Relaxed point defects in Ga2CuTaN4 (Pmn21)

Each is one defect in a periodic cell, named by the atoms that it adds and removes. Nearby atoms may have rearranged, and its site needn't be the most stable one. Unless it was free, the lattice is the bulk crystal's, which may come from another functional.

One interstitial H atom (Cu8Ga16HN32Ta8, charge +1), loosely relaxed in r2SCAN:
65
Lattice="6.3606 5.7178 -5.2797 6.3606 -5.7178 -5.2797 -6.3606 5.7178 -5.2797" pbc="T T T"
N 6.373 4.74 -13.746
Ga 4.805 3.761 -13.18
Ga 7.942 3.764 -13.181
Cu 3.186 6.545 -13.143
N 6.373 1.174 -11.225
N 1.702 3.78 -11.243
N 4.728 3.813 -11.234
N 8.021 3.814 -11.235
N 1.664 9.525 -11.233
N 3.2 0.995 -11.104
N 9.55 1 -11.105
N 3.186 6.717 -11.098
Ta 3.208 4.819 -10.558
Ga 1.622 1.963 -10.54
Ga 4.748 2.004 -10.534
Ga 7.999 2.004 -10.535
Cu 6.37 4.917 -10.508
Ga 1.614 7.706 -10.549
Cu 0.015 10.632 -10.509
H 0.015 4.621 -9.412
N 3.183 -1.122 -8.609
N 9.566 -1.121 -8.61
N -1.516 1.92 -8.594
N 1.54 1.922 -8.593
N 4.832 1.949 -8.595
N 7.913 1.951 -8.596
N 3.188 4.593 -8.613
N -1.492 7.646 -8.587
N 1.516 7.649 -8.588
N 6.372 4.748 -8.465
N 6.374 -0.978 -8.448
N 0.013 4.684 -8.359
Ta 6.374 0.952 -7.959
Ga 4.772 -1.985 -7.933
Ga 7.978 -1.985 -7.936
Cu 3.194 0.827 -7.866
Ta 0.011 0.915 -7.91
Ga -1.627 3.698 -7.853
Ga 1.654 3.7 -7.853
Ga 4.803 3.768 -7.898
Ga 7.943 3.771 -7.9
Cu -3.149 6.535 -7.864
Cu 3.162 6.537 -7.863
Ta 0.014 6.671 -7.862
N 6.375 -4.571 -5.97
N 4.692 -1.931 -5.962
N 0.014 1.148 -5.972
N 6.373 1.152 -5.997
N 4.723 3.807 -5.951
Cu 6.388 -0.855 -5.919
N -1.644 3.802 -5.926
N 1.672 3.802 -5.925
N 3.201 0.999 -5.819
Ga 4.767 -3.751 -5.262
Ta 3.181 -0.899 -5.279
Ga -1.594 1.968 -5.253
Ga 1.62 1.968 -5.254
Ga 4.772 1.988 -5.268
Ta -3.178 4.818 -5.269
Ta 3.206 4.822 -5.269
Cu 0.019 4.925 -5.252
N 3.199 -1.127 -3.333
N -1.523 1.915 -3.309
N 1.548 1.916 -3.31
Ta 0.013 0.923 -2.632

One interstitial H atom (Cu8Ga16HN32Ta8, charge -1), loosely relaxed in r2SCAN:
65
Lattice="6.3606 5.7178 -5.2797 6.3606 -5.7178 -5.2797 -6.3606 5.7178 -5.2797" pbc="T T T"
N 6.368 4.747 -13.793
Ga 4.787 3.768 -13.244
Ga 7.92 3.754 -13.197
Cu 3.169 6.55 -13.1
N 6.312 1.166 -11.251
N 1.558 3.844 -11.33
N 4.773 3.843 -11.33
N 8.011 3.798 -11.25
N 3.168 0.902 -11.193
N 1.644 9.475 -11.24
N 9.527 1.018 -11.068
N 3.166 6.626 -11.053
Ta 3.165 4.651 -10.551
Cu 0.008 10.644 -10.56
Ga 1.679 2.026 -10.538
Ga 4.657 2.027 -10.538
Ga 7.931 1.984 -10.546
Cu -0.046 4.894 -10.506
Cu 6.385 4.898 -10.512
Ga 1.61 7.643 -10.54
H 3.163 2.895 -9.904
N 9.526 -1.123 -8.654
N 3.164 -1.121 -8.611
N -1.55 1.925 -8.6
N 1.48 1.929 -8.563
N 4.851 1.931 -8.565
N 7.883 1.925 -8.599
N 1.499 7.648 -8.588
N -1.536 7.654 -8.624
N 6.324 -0.97 -8.511
N -0.022 4.74 -8.461
N 3.165 4.706 -8.535
N 6.352 4.742 -8.463
Ga 7.904 -1.951 -7.962
Ga 4.769 -1.961 -7.917
Cu 3.17 0.84 -7.896
Ta -0.031 0.913 -7.916
Ta 6.361 0.915 -7.917
Ga -1.589 3.74 -7.905
Ga 7.917 3.741 -7.904
Ga 1.577 3.768 -7.909
Ga 4.753 3.769 -7.911
Ta -0.027 6.644 -7.908
Cu 3.17 6.604 -7.818
N 6.382 -4.549 -5.97
N 4.68 -1.917 -5.97
N -0.017 1.129 -5.974
N 6.348 1.129 -5.975
N -1.672 3.756 -5.961
N 1.632 3.805 -5.955
N 4.7 3.806 -5.956
N 3.166 0.997 -5.838
Ga 4.76 -3.732 -5.268
Ta 3.164 -0.904 -5.283
Ga -1.639 1.925 -5.26
Ga 1.584 1.978 -5.287
Ga 4.748 1.979 -5.289
Ta -3.194 4.772 -5.287
Ta 3.166 4.823 -5.306
Cu -0.038 4.924 -5.28
N 3.165 -1.155 -3.348
N -1.528 1.933 -3.307
N 1.507 1.936 -3.343
Cu 3.165 0.827 -2.663
Ta -0.002 0.925 -2.629

One interstitial H atom (Cu8Ga16HN32Ta8, atomic moments summing to 0.9 μB), loosely relaxed in r2SCAN:
65
Lattice="6.3606 5.7178 -5.2797 6.3606 -5.7178 -5.2797 -6.3606 5.7178 -5.2797" pbc="T T T"
N 6.363 4.794 -13.706
Ga 4.796 3.783 -13.192
Ga 7.93 3.784 -13.193
Cu 3.171 6.562 -13.163
N 6.364 1.133 -11.26
N 1.656 3.795 -11.271
N 3.2 0.982 -11.159
N 9.528 0.983 -11.158
N 4.698 3.8 -11.237
N 8.029 3.801 -11.238
N 1.641 9.521 -11.249
N 3.175 6.7 -11.115
Ga 1.624 1.966 -10.611
Ga 4.754 1.97 -10.564
Ga 7.973 1.97 -10.564
Ta 3.163 4.804 -10.56
Cu 0.004 4.89 -10.56
Ga 1.606 7.702 -10.558
Cu 6.363 4.842 -10.506
Cu 0 10.611 -10.47
N -1.593 1.892 -8.685
N 1.599 1.891 -8.686
N 3.18 -1.115 -8.623
N 9.547 -1.115 -8.623
N 4.842 1.932 -8.614
N 7.885 1.933 -8.614
N 3.155 4.569 -8.621
N -1.519 7.676 -8.611
N 1.524 7.676 -8.611
N 6.363 -0.975 -8.489
N 6.363 4.735 -8.473
N 0.001 4.793 -8.534
Ga 4.785 -1.961 -7.94
Ga 7.942 -1.961 -7.939
Cu 3.195 0.844 -7.882
Ta 6.364 0.921 -7.936
Ta 0.004 1.037 -7.939
Ga -1.517 3.708 -7.91
Ga 1.519 3.707 -7.909
Ga 4.775 3.751 -7.919
Ga 7.951 3.752 -7.918
Cu -3.155 6.525 -7.925
Cu 3.161 6.525 -7.925
Ta 0.003 6.663 -7.931
H 0.004 2.778 -7.218
N 6.364 -4.592 -6.007
N 4.711 -1.922 -5.991
N 6.364 1.141 -5.992
N 4.725 3.803 -5.97
N 0.004 1.029 -5.914
N -1.684 3.793 -5.938
N 1.69 3.793 -5.937
N 3.192 0.983 -5.835
Ga 4.744 -3.752 -5.331
Ta 3.204 -0.914 -5.281
Ga -1.599 1.963 -5.274
Ga 1.605 1.963 -5.273
Ga 4.762 1.985 -5.278
Ta -3.196 4.815 -5.288
Ta 3.203 4.815 -5.288
Cu 0.004 4.89 -5.269
N 3.209 -1.149 -3.342
N -1.528 1.925 -3.324
N 1.534 1.925 -3.324
Ta 0.003 0.92 -2.66
